Relaxed point defects in AgSe6Y4Na3S2 (P2/m)

Each is one defect in a periodic cell, named by the atoms that it adds and removes. Nearby atoms may have rearranged, and its site needn't be the most stable one. Unless it was free, the lattice is the bulk crystal's, which may come from another functional.

One S vacancy (Ag8Na24S15Se48Y32, charge +2), loosely relaxed in r2SCAN:
127
Lattice="7.1003 -8.209 0.024 7.1003 8.209 0.024 0.0446 0 27.4504" pbc="T T T"
Ag 8.425 -4.107 0.678
Ag 1.326 0 0.655
Ag 8.424 -0.001 0.678
Ag 8.425 4.107 0.678
Se 2.491 -2.052 1.917
Se 9.584 -2.053 1.939
Se 2.491 2.053 1.917
Se 9.584 2.053 1.938
Se 5.938 -4.103 1.953
Se 5.938 0.001 1.953
Se 13.041 -0.001 1.974
Se 5.937 4.105 1.952
Y 7.171 -6.157 3.471
Y 3.595 -4.107 3.536
Y 7.165 -2.052 3.475
Y 3.6 0 3.537
Y 7.165 2.055 3.475
Y 3.596 4.107 3.536
Y 7.171 6.156 3.471
Y 10.696 0 3.551
Se 1.229 0 5.124
Se 8.308 0 5.148
Se 8.313 -4.101 5.154
Se 4.789 -2.054 5.168
Se 11.896 -2.046 5.174
Se 11.896 2.046 5.173
Se 4.789 2.054 5.168
Se 8.312 4.101 5.153
Na 5.964 -4.123 6.91
Na 2.368 -2.055 6.886
Na 9.481 -2.026 6.869
Na 5.954 0.001 6.932
Na 13.126 0 6.925
Na 9.48 2.025 6.866
Na 2.37 2.056 6.887
Na 5.964 4.123 6.911
Se 10.61 -3.97 8.834
Se 10.816 0.001 8.823
Se 10.608 3.969 8.826
Se 7.157 -6.138 8.919
Se 7.154 6.138 8.919
Se 7.071 -1.966 9.006
Se 3.658 -0.001 8.974
Se 7.071 1.969 9.006
Y 4.582 -2.307 10.317
Y 8.609 0.002 10.344
Y 4.583 2.304 10.317
Y 8.262 -4.057 10.542
Y 1.234 0 10.5
Y 8.268 4.06 10.542
Y 11.922 -2.022 10.559
Y 11.92 2.029 10.557
S 2.423 -2.072 11.94
S 2.422 2.076 11.94
S 5.897 -4.059 11.953
S 9.479 -1.999 11.958
S 13.07 0.003 12.003
S 9.478 2.001 11.96
S 5.899 4.063 11.951
Na 7.109 -6.171 13.849
Na 3.586 -4.095 13.816
Na 10.682 0.001 13.84
Na 3.588 4.098 13.816
Na 7.111 6.178 13.85
Na 7.231 -2.21 13.935
Na 3.382 0 13.916
Na 7.226 2.213 13.935
S 8.321 -4.134 15.538
S 11.848 -2.053 15.542
S 4.766 -2.033 15.474
S 1.179 0.002 15.528
S 8.29 0.001 15.483
S 4.766 2.036 15.474
S 11.848 2.056 15.542
S 8.319 4.136 15.538
Y 5.927 -4.108 17.01
Y 9.484 -2.053 17.022
Y 2.384 -2.044 17.014
Y 5.935 0.001 16.991
Y 13.015 0.002 17.044
Y 2.383 2.047 17.014
Y 9.484 2.056 17.022
Y 5.928 4.112 17.01
Se 7.105 -6.153 18.611
Se 10.661 -4.106 18.617
Se 7.106 -2.049 18.594
Se 3.571 0.002 18.596
Se 10.642 0.001 18.62
Se 7.106 2.052 18.593
Se 10.66 4.108 18.618
Se 7.104 6.156 18.611
Na 8.283 -4.1 20.527
Na 4.737 -2.05 20.517
Na 11.833 -2.052 20.545
Na 1.183 0.002 20.504
Na 8.281 0.001 20.528
Na 4.737 2.053 20.518
Na 11.833 2.054 20.545
Na 8.283 4.102 20.527
Se 5.924 -4.103 22.337
Se 2.349 -2.052 22.314
Se 9.448 -2.052 22.339
Se 5.924 0.001 22.337
Se 2.349 2.053 22.313
Se 9.449 2.053 22.339
Se 5.924 4.104 22.337
Se 13.024 0.001 22.361
Y 10.65 -4.104 23.937
Y 3.55 0.001 23.912
Y 10.65 0 23.937
Y 10.65 4.105 23.937
Y 7.068 -6.156 23.992
Y 7.068 -2.052 23.994
Y 7.068 2.053 23.994
Y 7.068 6.157 23.992
Se 8.304 -4.104 25.533
Se 1.203 0 25.509
Se 8.303 0 25.533
Se 8.304 4.105 25.533
Se 4.651 -2.052 25.556
Se 11.752 -2.052 25.58
Se 4.651 2.052 25.556
Se 11.752 2.053 25.58
Ag 5.826 -4.104 26.785
Ag 5.826 0 26.786
Ag 12.926 0 26.808
Ag 5.826 4.104 26.785

One S vacancy (Ag8Na24S15Se48Y32, charge +1, atomic moments summing to 0.3 μB), loosely relaxed in r2SCAN:
127
Lattice="7.1003 -8.209 0.024 7.1003 8.209 0.024 0.0446 0 27.4504" pbc="T T T"
Ag 8.419 -4.105 0.682
Ag 1.32 0 0.657
Ag 8.422 0 0.681
Ag 8.419 4.106 0.682
Se 2.485 -2.052 1.915
Se 9.585 -2.053 1.94
Se 2.486 2.052 1.915
Se 9.585 2.054 1.94
Se 5.934 -4.108 1.953
Se 5.939 0 1.955
Se 13.038 0 1.981
Se 5.934 4.108 1.953
Y 7.172 -6.153 3.485
Y 3.591 -4.102 3.544
Y 7.166 -2.057 3.483
Y 3.594 0 3.543
Y 7.166 2.057 3.483
Y 3.591 4.102 3.544
Y 7.172 6.154 3.485
Y 10.689 0 3.566
Se 1.217 0 5.126
Se 8.309 0 5.149
Se 8.316 -4.101 5.154
Se 4.792 -2.052 5.159
Se 11.89 -2.05 5.172
Se 4.792 2.052 5.159
Se 11.89 2.05 5.171
Se 8.316 4.102 5.154
Na 2.385 -2.049 6.942
Na 2.385 2.05 6.942
Na 5.962 -4.121 6.964
Na 9.488 -2.041 6.951
Na 5.95 0.001 6.981
Na 13.074 0.001 6.987
Na 9.489 2.042 6.951
Na 5.962 4.121 6.965
Se 7.139 -6.151 8.906
Se 10.66 -4.07 8.884
Se 7.111 -2.023 8.929
Se 3.607 0.002 8.909
Se 10.715 0 8.879
Se 7.111 2.025 8.929
Se 10.66 4.072 8.885
Se 7.138 6.154 8.906
Y 4.695 -2.14 10.424
Y 8.422 0.001 10.442
Y 4.695 2.144 10.424
Y 8.286 -4.079 10.527
Y 11.882 -2.037 10.543
Y 1.227 0.001 10.495
Y 11.882 2.037 10.543
Y 8.284 4.081 10.526
S 2.405 -2.066 11.943
S 2.406 2.067 11.944
S 5.911 -4.087 11.956
S 9.479 -2.024 11.969
S 13.05 0.001 11.991
S 9.479 2.028 11.969
S 5.912 4.089 11.958
Na 7.12 -6.167 13.8
Na 3.577 -4.089 13.784
Na 7.178 -2.14 13.837
Na 3.466 0.001 13.815
Na 10.67 0.002 13.804
Na 7.177 2.145 13.837
Na 3.577 4.093 13.784
Na 7.12 6.172 13.801
S 8.308 -4.11 15.535
S 11.853 -2.052 15.544
S 4.763 -2.036 15.499
S 1.202 0.002 15.52
S 8.295 0.002 15.508
S 4.763 2.039 15.498
S 11.853 2.055 15.544
S 8.308 4.114 15.536
Y 5.928 -4.106 16.998
Y 2.387 -2.053 16.994
Y 9.486 -2.051 17.012
Y 5.936 0.002 17
Y 13.023 0.001 17.022
Y 2.387 2.056 16.993
Y 9.485 2.054 17.012
Y 5.928 4.108 16.998
Se 7.109 -6.157 18.608
Se 10.662 -4.103 18.621
Se 7.109 -2.054 18.603
Se 3.561 0.001 18.594
Se 10.655 0.001 18.621
Se 7.109 2.056 18.603
Se 10.662 4.106 18.621
Se 7.109 6.16 18.608
Na 8.288 -4.104 20.501
Na 4.739 -2.05 20.493
Na 11.839 -2.051 20.518
Na 1.187 0 20.481
Na 8.285 0 20.499
Na 4.74 2.051 20.493
Na 11.838 2.052 20.518
Na 8.288 4.105 20.502
Se 5.926 -4.104 22.335
Se 2.352 -2.053 22.313
Se 9.45 -2.051 22.337
Se 5.928 0 22.336
Se 2.352 2.053 22.313
Se 9.45 2.052 22.337
Se 5.926 4.104 22.335
Se 13.024 0 22.361
Y 10.651 -4.104 23.932
Y 3.551 0 23.907
Y 10.651 0 23.933
Y 10.651 4.104 23.932
Y 7.073 -6.157 23.988
Y 7.072 -2.053 23.99
Y 7.072 2.053 23.991
Y 7.073 6.158 23.988
Se 8.306 -4.105 25.53
Se 4.655 -2.051 25.548
Se 1.205 0 25.506
Se 8.306 0 25.53
Se 4.655 2.052 25.548
Se 8.306 4.106 25.53
Se 11.757 -2.052 25.572
Se 11.757 2.053 25.572
Ag 5.826 -4.103 26.79
Ag 5.827 0 26.791
Ag 12.926 0.001 26.816
Ag 5.825 4.104 26.79

One Se vacancy (Ag8Na24S16Se47Y32, charge +2), loosely relaxed in r2SCAN:
127
Lattice="7.1003 -8.209 0.024 7.1003 8.209 0.024 0.0446 0 27.4504" pbc="T T T"
Ag 10.122 0.002 0.084
Ag 1.299 -0.001 0.635
Ag 8.484 -4.114 0.664
Ag 8.484 4.114 0.664
Se 5.968 -4.035 1.947
Se 2.499 -2.011 1.926
Se 2.499 2.011 1.927
Se 5.969 4.034 1.947
Se 9.47 -1.99 1.958
Se 12.995 0 1.962
Se 9.47 1.99 1.958
Y 7.109 -6.158 3.478
Y 3.62 -4.101 3.503
Y 3.621 4.101 3.502
Y 7.109 6.157 3.478
Y 10.672 0 3.626
Y 7.262 -2.238 3.694
Y 3.362 0 3.701
Y 7.262 2.238 3.693
Se 4.806 -1.991 5.069
Se 8.24 0 5.128
Se 4.805 1.991 5.069
Se 8.369 -4.188 5.192
Se 11.871 -2.074 5.163
Se 1.112 -0.001 5.175
Se 11.871 2.073 5.163
Se 8.368 4.188 5.193
Na 5.93 -4.13 7.125
Na 2.405 -2.042 7.144
Na 5.932 -0.001 7.128
Na 2.404 2.041 7.144
Na 5.928 4.13 7.125
Na 9.51 -2.063 7.152
Na 13.001 -0.001 7.154
Na 9.51 2.063 7.151
Se 7.12 -6.162 8.903
Se 3.574 -4.101 8.891
Se 7.119 -2.058 8.891
Se 3.57 -0.001 8.888
Se 10.662 0 8.912
Se 7.119 2.058 8.891
Se 3.574 4.099 8.891
Se 7.12 6.161 8.903
Y 4.751 -2.05 10.543
Y 1.194 -0.001 10.532
Y 8.29 0 10.545
Y 4.752 2.049 10.542
Y 8.294 -4.106 10.55
Y 11.849 -2.052 10.567
Y 11.849 2.051 10.566
Y 8.294 4.105 10.55
S 5.92 -4.104 11.974
S 2.372 -2.054 11.96
S 9.469 -2.051 11.98
S 5.923 -0.001 11.976
S 13.018 0 12.001
S 2.372 2.053 11.96
S 9.469 2.051 11.98
S 5.919 4.103 11.974
Na 7.106 -6.155 13.782
Na 10.65 -4.104 13.794
Na 7.107 -2.053 13.781
Na 3.552 0 13.768
Na 10.648 0 13.794
Na 7.107 2.053 13.781
Na 10.651 4.104 13.794
Na 7.106 6.154 13.782
S 8.301 -4.103 15.533
S 4.75 -2.051 15.517
S 11.848 -2.053 15.542
S 1.2 0 15.505
S 8.298 -0.001 15.531
S 4.75 2.051 15.517
S 11.848 2.052 15.542
S 8.301 4.102 15.533
Y 5.927 -4.105 16.972
Y 2.379 -2.052 16.962
Y 9.48 -2.049 16.988
Y 5.929 0 16.974
Y 13.027 -0.001 16.995
Y 9.48 2.048 16.988
Y 2.379 2.051 16.962
Y 5.927 4.104 16.972
Se 7.107 -6.158 18.603
Se 10.658 -4.106 18.617
Se 7.106 -2.054 18.604
Se 3.558 0 18.595
Se 10.66 -0.001 18.619
Se 7.106 2.053 18.604
Se 10.658 4.105 18.618
Se 7.107 6.157 18.603
Na 8.281 -4.11 20.415
Na 11.835 -2.054 20.43
Na 4.735 -2.044 20.412
Na 1.18 -0.001 20.394
Na 8.273 -0.001 20.416
Na 4.735 2.043 20.412
Na 11.835 2.053 20.43
Na 8.281 4.11 20.414
Se 5.91 -4.103 22.347
Se 9.419 -2.052 22.333
Se 2.337 -2.046 22.316
Se 2.336 2.045 22.316
Se 9.419 2.051 22.333
Se 5.911 4.102 22.347
Se 5.924 0 22.374
Se 13.005 0 22.362
Y 10.626 -4.104 23.884
Y 3.529 0 23.89
Y 10.619 -0.001 23.865
Y 10.625 4.104 23.884
Y 7.053 -6.158 23.961
Y 7.058 -2.072 23.991
Y 7.058 2.071 23.991
Y 7.053 6.158 23.961
Se 8.303 -4.117 25.532
Se 1.194 0 25.502
Se 8.303 4.116 25.531
Se 4.6 -2.102 25.585
Se 11.718 -2.039 25.591
Se 8.324 0 25.606
Se 11.718 2.037 25.591
Se 4.601 2.1 25.585
Ag 5.87 -0.001 26.344
Ag 5.866 -4.141 26.763
Ag 12.959 -0.001 26.782
Ag 5.866 4.14 26.763

One Se vacancy (Ag8Na24S16Se47Y32, charge +1, atomic moments summing to 0.4 μB), relaxed in r2SCAN:
127
Lattice="7.1003 -8.209 0.024 7.1003 8.209 0.024 0.0446 0 27.4504" pbc="T T T"
Ag 10.114 0.001 0.096
Ag 8.458 -4.094 0.692
Ag 1.323 0 0.663
Ag 8.458 4.095 0.692
Se 2.517 -2.04 1.906
Se 9.487 -1.97 1.938
Se 2.517 2.04 1.905
Se 9.486 1.97 1.938
Se 5.94 -4.062 1.95
Se 13.028 0 1.987
Se 5.94 4.061 1.95
Y 7.167 -6.139 3.495
Y 10.683 -4.071 3.545
Y 10.683 4.071 3.545
Y 7.168 6.139 3.496
Y 7.158 -2.069 3.57
Y 3.553 0 3.597
Y 10.676 0 3.631
Y 7.158 2.069 3.571
Se 8.318 -4.087 5.138
Se 4.768 -2.052 5.122
Se 1.216 0 5.111
Se 4.768 2.052 5.122
Se 8.318 4.086 5.138
Se 11.898 -2.058 5.166
Se 8.285 0 5.174
Se 11.898 2.058 5.166
Na 5.944 -4.105 7.069
Na 2.405 -2.054 7.056
Na 9.508 -2.057 7.088
Na 5.929 -0.001 7.07
Na 13.057 0 7.092
Na 2.405 2.053 7.056
Na 9.508 2.056 7.088
Na 5.943 4.104 7.069
Se 7.128 -6.155 8.894
Se 3.576 -4.103 8.884
Se 7.124 -2.054 8.895
Se 3.57 -0.001 8.881
Se 10.676 -0.001 8.904
Se 7.124 2.053 8.895
Se 3.576 4.102 8.884
Se 7.128 6.154 8.894
Y 8.299 -4.105 10.537
Y 11.853 -2.051 10.548
Y 4.75 -2.048 10.526
Y 1.199 -0.001 10.512
Y 8.3 -0.001 10.533
Y 4.751 2.047 10.526
Y 11.853 2.05 10.548
Y 8.299 4.104 10.537
S 5.921 -4.104 11.971
S 2.373 -2.053 11.96
S 9.474 -2.052 11.982
S 5.927 -0.001 11.975
S 13.024 0 11.998
S 2.373 2.052 11.96
S 9.474 2.052 11.983
S 5.921 4.103 11.971
Na 7.103 -6.156 13.767
Na 10.648 -4.105 13.779
Na 7.102 -2.054 13.767
Na 3.549 -0.001 13.754
Na 10.648 -0.001 13.779
Na 7.102 2.053 13.767
Na 10.648 4.103 13.779
Na 7.103 6.154 13.767
S 8.295 -4.104 15.539
S 4.742 -2.052 15.523
S 11.842 -2.053 15.547
S 1.193 -0.001 15.513
S 8.293 -0.001 15.536
S 4.742 2.051 15.523
S 11.842 2.051 15.547
S 8.295 4.103 15.538
Y 5.921 -4.105 16.975
Y 2.373 -2.052 16.967
Y 9.473 -2.051 16.991
Y 5.922 -0.001 16.976
Y 13.021 -0.001 17
Y 9.473 2.05 16.991
Y 2.373 2.051 16.967
Y 5.921 4.104 16.975
Se 7.1 -6.156 18.608
Se 10.652 -4.105 18.623
Se 7.1 -2.054 18.608
Se 3.553 0 18.6
Se 10.653 0 18.623
Se 7.1 2.053 18.608
Se 10.652 4.104 18.623
Se 7.1 6.155 18.608
Na 8.27 -4.106 20.448
Na 4.735 -2.049 20.441
Na 1.173 0 20.423
Na 8.269 0 20.443
Na 4.735 2.049 20.441
Na 8.27 4.106 20.448
Na 11.831 -2.054 20.464
Na 11.831 2.054 20.464
Se 9.423 -2.057 22.345
Se 2.338 -2.046 22.326
Se 2.338 2.046 22.326
Se 9.423 2.056 22.345
Se 5.908 -4.1 22.361
Se 5.924 0 22.375
Se 13.001 0 22.371
Se 5.908 4.099 22.361
Y 10.627 -4.111 23.919
Y 3.541 0 23.913
Y 10.606 0 23.892
Y 10.627 4.11 23.919
Y 7.055 -6.159 23.977
Y 7.058 -2.059 24.015
Y 7.058 2.058 24.015
Y 7.055 6.159 23.977
Se 8.295 -4.118 25.541
Se 1.194 0 25.511
Se 8.295 4.117 25.541
Se 4.624 -2.067 25.589
Se 11.724 -2.035 25.594
Se 8.297 -0.001 25.619
Se 11.724 2.035 25.595
Se 4.624 2.067 25.589
Ag 5.872 0 26.618
Ag 5.839 -4.123 26.789
Ag 12.96 0 26.826
Ag 5.838 4.124 26.789

One Se vacancy (Ag8Na24S16Se47Y32, charge -1, atomic moments summing to 0.6 μB), loosely relaxed in r2SCAN:
127
Lattice="7.1003 -8.209 0.024 7.1003 8.209 0.024 0.0446 0 27.4504" pbc="T T T"
Ag 1.306 0.004 0.622
Ag 8.429 -4.133 0.691
Ag 8.43 4.143 0.691
Ag 8.193 0.004 0.783
Ag 5.659 0.009 1.573
Se 5.915 -4.079 1.918
Se 9.619 -2.058 1.883
Se 2.498 -2.006 1.934
Se 2.498 2.014 1.933
Se 9.619 2.066 1.884
Se 5.916 4.086 1.917
Se 13.047 0.003 1.972
Y 7.132 -1.973 3.374
Y 7.133 1.981 3.377
Y 7.146 -6.123 3.481
Y 10.655 0.004 3.511
Y 7.146 6.131 3.481
Y 10.652 -4.087 3.56
Y 10.653 4.095 3.56
Y 3.506 0.003 3.707
Se 8.273 -4.054 5.098
Se 4.787 -2.063 5.15
Se 11.865 -2.036 5.149
Se 8.278 0.003 5.096
Se 11.865 2.044 5.15
Se 4.785 2.071 5.15
Se 8.274 4.062 5.099
Se 1.129 0.004 5.166
Na 5.944 -4.109 6.962
Na 2.371 -2.085 6.957
Na 9.465 -2.041 6.96
Na 5.953 0.005 6.975
Na 12.999 0.002 7.009
Na 9.467 2.047 6.961
Na 2.37 2.088 6.958
Na 5.942 4.115 6.96
Se 3.568 0.001 8.845
Se 7.118 -6.152 8.871
Se 3.572 -4.108 8.852
Se 7.123 -2.053 8.872
Se 10.666 0.001 8.873
Se 7.122 2.056 8.871
Se 3.572 4.11 8.852
Se 7.118 6.153 8.87
Y 8.305 -4.103 10.495
Y 4.746 -2.047 10.474
Y 11.845 -2.049 10.505
Y 1.206 0.001 10.467
Y 8.303 0.002 10.496
Y 4.746 2.049 10.474
Y 11.845 2.05 10.505
Y 8.305 4.102 10.495
S 5.926 -4.103 11.94
S 2.38 -2.054 11.934
S 5.928 0 11.944
S 2.381 2.054 11.935
S 5.926 4.104 11.94
S 9.478 -2.052 11.964
S 13.031 0 11.967
S 9.479 2.053 11.966
Na 7.133 -6.158 13.729
Na 3.581 -4.104 13.721
Na 7.124 -2.055 13.733
Na 3.576 -0.002 13.717
Na 10.682 -0.002 13.742
Na 7.125 2.052 13.732
Na 3.581 4.102 13.721
Na 7.134 6.155 13.729
S 8.322 -4.107 15.511
S 4.773 -2.052 15.495
S 11.877 -2.053 15.515
S 1.222 -0.002 15.488
S 8.321 -0.002 15.508
S 4.773 2.048 15.495
S 11.877 2.048 15.515
S 8.323 4.102 15.51
Y 5.944 -4.108 16.964
Y 2.404 -2.056 16.958
Y 9.508 -2.053 16.976
Y 5.947 -0.002 16.968
Y 13.045 -0.002 16.99
Y 9.508 2.05 16.976
Y 2.405 2.051 16.957
Y 5.945 4.104 16.963
Se 7.127 -6.159 18.584
Se 7.134 -2.057 18.58
Se 3.578 -0.002 18.575
Se 10.679 -0.002 18.602
Se 7.133 2.052 18.58
Se 3.58 4.102 18.578
Se 10.681 4.102 18.602
Se 7.127 6.155 18.585
Na 8.328 -4.101 20.505
Na 4.783 -2.05 20.491
Na 11.862 -2.06 20.527
Na 1.197 -0.002 20.48
Na 8.332 -0.002 20.51
Na 4.784 2.045 20.491
Na 11.863 2.051 20.527
Na 8.325 4.091 20.504
Se 5.962 -4.096 22.325
Se 2.381 -2.056 22.292
Se 9.488 -2.063 22.343
Se 5.974 -0.004 22.312
Se 2.382 2.047 22.293
Se 9.488 2.056 22.343
Se 5.962 4.088 22.326
Se 13.038 -0.004 22.355
Y 3.604 -4.07 23.932
Y 3.602 -0.004 23.898
Y 3.604 4.063 23.933
Y 7.096 -6.156 23.963
Y 7.116 -2.039 24.016
Y 10.636 -0.004 23.975
Y 7.116 2.031 24.017
Y 7.096 6.148 23.964
Se 8.339 -4.129 25.53
Se 4.716 -1.988 25.529
Se 1.226 -0.004 25.475
Se 4.716 1.98 25.531
Se 8.34 4.121 25.529
Se 11.802 -2.07 25.576
Se 8.3 -0.004 25.568
Se 11.802 2.064 25.575
Ag 5.838 -4.03 26.752
Ag 12.94 -0.003 26.804
Ag 5.839 4.024 26.751

One Na vacancy (Ag8Na23S16Se48Y32, charge -1), relaxed in r2SCAN:
127
Lattice="7.1003 -8.209 0.024 7.1003 8.209 0.024 0.0446 0 27.4504" pbc="T T T"
Ag 8.424 -4.106 0.69
Ag 1.323 0.001 0.665
Ag 8.423 -0.001 0.689
Ag 8.422 4.105 0.689
Se 2.488 -2.052 1.925
Se 2.491 2.052 1.929
Se 9.587 2.052 1.949
Se 5.943 -4.104 1.966
Se 9.589 -2.053 1.95
Se 5.941 0.001 1.967
Se 13.043 -0.002 1.99
Se 5.941 4.105 1.967
Y 7.174 -6.157 3.516
Y 7.175 -2.052 3.517
Y 7.176 2.053 3.517
Y 7.176 6.157 3.518
Y 3.596 -4.105 3.574
Y 3.595 -0.003 3.576
Y 10.696 0.001 3.598
Y 3.595 4.106 3.577
Se 1.218 0.003 5.133
Se 8.317 -4.106 5.157
Se 4.797 -2.054 5.158
Se 11.897 -2.049 5.181
Se 8.321 -0.001 5.155
Se 4.797 2.051 5.153
Se 11.898 2.053 5.183
Se 8.32 4.104 5.155
Na 2.408 -2.055 7.047
Na 2.411 2.053 7.048
Na 5.964 -4.104 7.072
Na 9.51 -2.051 7.072
Na 5.961 -0.002 7.061
Na 13.064 0 7.096
Na 9.515 2.053 7.067
Na 5.96 4.108 7.06
Se 7.138 -6.156 8.894
Se 3.584 -4.114 8.869
Se 7.15 -2.051 8.885
Se 3.575 -0.004 8.86
Se 10.683 0.012 8.894
Se 7.15 2.052 8.878
Se 3.574 4.106 8.863
Se 7.149 6.156 8.887
Y 4.765 -2.055 10.499
Y 11.862 -2.049 10.519
Y 1.203 0.027 10.542
Y 8.321 -0.002 10.524
Y 4.758 2.051 10.492
Y 8.323 4.105 10.524
Y 8.302 -4.129 10.566
Y 11.892 2.054 10.581
S 5.919 -4.059 11.936
S 2.386 -2.049 11.947
S 5.946 0.004 11.947
S 2.444 2.053 11.922
S 5.945 4.103 11.943
S 9.488 -2.057 11.974
S 13.017 -0.047 11.956
S 9.491 2.052 11.987
Na 3.619 -4.122 13.743
Na 3.539 0.016 13.73
Na 7.122 2.055 13.75
Na 10.647 -4.112 13.752
Na 7.119 -2.091 13.751
Na 10.709 0.011 13.766
Na 7.122 6.203 13.751
S 4.755 -2.051 15.524
S 11.854 -2.049 15.548
S 1.227 -0.046 15.544
S 8.301 0.007 15.55
S 4.754 2.051 15.517
S 8.326 -4.056 15.563
S 11.8 2.055 15.571
S 8.301 4.102 15.551
Y 5.939 -4.125 16.932
Y 2.352 2.058 16.914
Y 2.382 -2.053 16.977
Y 9.478 -2.051 17.001
Y 5.926 -0.003 16.974
Y 13.037 0.026 16.955
Y 9.487 2.053 17.007
Y 5.924 4.109 16.973
Se 7.109 -6.156 18.602
Se 10.66 -4.112 18.626
Se 7.097 -2.051 18.614
Se 3.557 0.014 18.598
Se 10.667 -0.003 18.64
Se 7.091 2.055 18.62
Se 10.668 4.108 18.639
Se 7.097 6.16 18.611
Na 8.281 -4.103 20.424
Na 11.837 -2.055 20.448
Na 4.734 -2.046 20.423
Na 1.181 0.003 20.401
Na 8.282 -0.001 20.436
Na 4.726 2.053 20.428
Na 11.835 2.053 20.445
Na 8.282 4.109 20.435
Se 5.925 -4.105 22.336
Se 2.349 -2.05 22.314
Se 9.449 -2.053 22.337
Se 5.924 0.001 22.341
Se 2.345 2.054 22.313
Se 9.448 2.053 22.34
Se 5.923 4.104 22.34
Se 13.026 0.002 22.361
Y 10.648 -4.104 23.923
Y 3.548 0.002 23.899
Y 10.649 0 23.921
Y 10.649 4.106 23.921
Y 7.068 -6.156 23.98
Y 7.069 -2.052 23.979
Y 7.07 2.053 23.979
Y 7.069 6.157 23.978
Se 8.302 -4.104 25.532
Se 4.654 -2.052 25.548
Se 1.202 0 25.507
Se 8.302 0.001 25.531
Se 4.658 2.053 25.548
Se 8.303 4.105 25.531
Se 11.756 -2.052 25.572
Se 11.755 2.053 25.571
Ag 5.821 -4.104 26.809
Ag 5.821 0 26.809
Ag 12.922 0.001 26.833
Ag 5.822 4.105 26.809

One Ag vacancy (Ag7Na24S16Se48Y32, charge -1), loosely relaxed in r2SCAN:
127
Lattice="7.1003 -8.209 0.024 7.1003 8.209 0.024 0.0446 0 27.4504" pbc="T T T"
Ag 8.416 -4.098 0.678
Ag 1.333 0.001 0.652
Ag 8.32 0 0.658
Ag 8.417 4.1 0.678
Se 2.483 -2.056 1.925
Se 9.581 -2.042 1.945
Se 5.931 0.003 1.924
Se 9.579 2.042 1.945
Se 2.485 2.058 1.924
Se 5.941 -4.109 1.968
Se 13.047 0 1.996
Se 5.94 4.111 1.966
Y 7.181 -6.153 3.508
Y 7.15 -2.01 3.48
Y 3.64 0.001 3.529
Y 7.15 2.013 3.481
Y 7.18 6.153 3.508
Y 3.587 -4.111 3.553
Y 10.687 0.001 3.577
Y 3.589 4.112 3.552
Se 1.232 0 5.135
Se 8.314 -4.093 5.166
Se 4.785 -2.059 5.174
Se 11.895 -2.048 5.19
Se 8.329 0.001 5.186
Se 11.895 2.049 5.191
Se 4.785 2.06 5.173
Se 8.314 4.095 5.166
Na 5.958 -4.103 7
Na 2.403 -2.052 6.982
Na 9.506 -2.052 7.011
Na 5.956 0.001 7.001
Na 13.068 0 7.026
Na 2.403 2.052 6.982
Na 9.506 2.053 7.01
Na 5.958 4.103 7
Se 7.137 -6.156 8.906
Se 3.587 -4.105 8.89
Se 7.137 -2.051 8.905
Se 3.589 0 8.89
Se 10.688 0 8.913
Se 7.137 2.052 8.905
Se 3.587 4.105 8.889
Se 7.136 6.155 8.905
Y 8.32 -4.103 10.516
Y 4.762 -2.052 10.504
Y 11.861 -2.05 10.528
Y 1.22 -0.001 10.492
Y 8.321 0 10.517
Y 4.762 2.053 10.504
Y 11.861 2.051 10.528
Y 8.319 4.104 10.517
S 5.944 -4.106 11.964
S 2.391 -2.053 11.958
S 9.492 -2.052 11.982
S 5.945 0.001 11.965
S 13.047 0.001 11.989
S 2.39 2.053 11.957
S 9.492 2.053 11.981
S 5.944 4.106 11.964
Na 3.576 -4.104 13.74
Na 3.576 -0.001 13.741
Na 3.576 4.104 13.741
Na 7.124 -6.157 13.755
Na 7.124 -2.053 13.753
Na 10.677 0 13.764
Na 7.124 2.052 13.754
Na 7.123 6.156 13.754
S 8.305 -4.105 15.524
S 4.753 -2.054 15.513
S 11.854 -2.053 15.537
S 1.204 -0.002 15.5
S 8.304 -0.001 15.525
S 4.752 2.052 15.512
S 11.852 2.052 15.536
S 8.305 4.106 15.525
Y 5.93 -4.107 16.983
Y 2.38 -2.052 16.972
Y 9.479 -2.054 16.995
Y 5.927 0 16.983
Y 13.03 0.001 17.006
Y 2.378 2.05 16.971
Y 9.48 2.053 16.994
Y 5.93 4.103 16.982
Se 7.105 -6.157 18.596
Se 10.658 -4.106 18.605
Se 7.106 -2.053 18.589
Se 3.554 -0.001 18.582
Se 10.657 -0.001 18.604
Se 7.108 2.052 18.591
Se 10.658 4.104 18.604
Se 7.105 6.155 18.593
Na 8.291 -4.096 20.514
Na 4.739 -2.056 20.497
Na 11.831 -2.052 20.535
Na 1.176 -0.002 20.489
Na 8.298 -0.003 20.513
Na 11.83 2.047 20.535
Na 4.739 2.053 20.496
Na 8.293 4.096 20.517
Se 5.928 -4.11 22.326
Se 2.346 -2.05 22.305
Se 9.463 -2.058 22.347
Se 5.931 -0.001 22.286
Se 2.345 2.05 22.301
Se 9.461 2.053 22.348
Se 5.926 4.106 22.325
Se 13.012 -0.002 22.367
Y 3.57 -4.072 23.943
Y 3.586 0.001 23.922
Y 3.57 4.066 23.946
Y 7.067 -6.16 23.988
Y 7.063 -2.034 24.002
Y 10.621 -0.001 23.976
Y 7.063 2.03 24.002
Y 7.067 6.156 23.987
Se 8.301 -4.112 25.528
Se 4.677 -2.016 25.529
Se 1.202 -0.003 25.498
Se 8.289 -0.003 25.529
Se 4.682 2.012 25.528
Se 8.303 4.11 25.528
Se 11.764 -2.065 25.593
Se 11.764 2.063 25.594
Ag 5.799 -4.035 26.798
Ag 12.927 -0.001 26.829
Ag 5.801 4.033 26.795
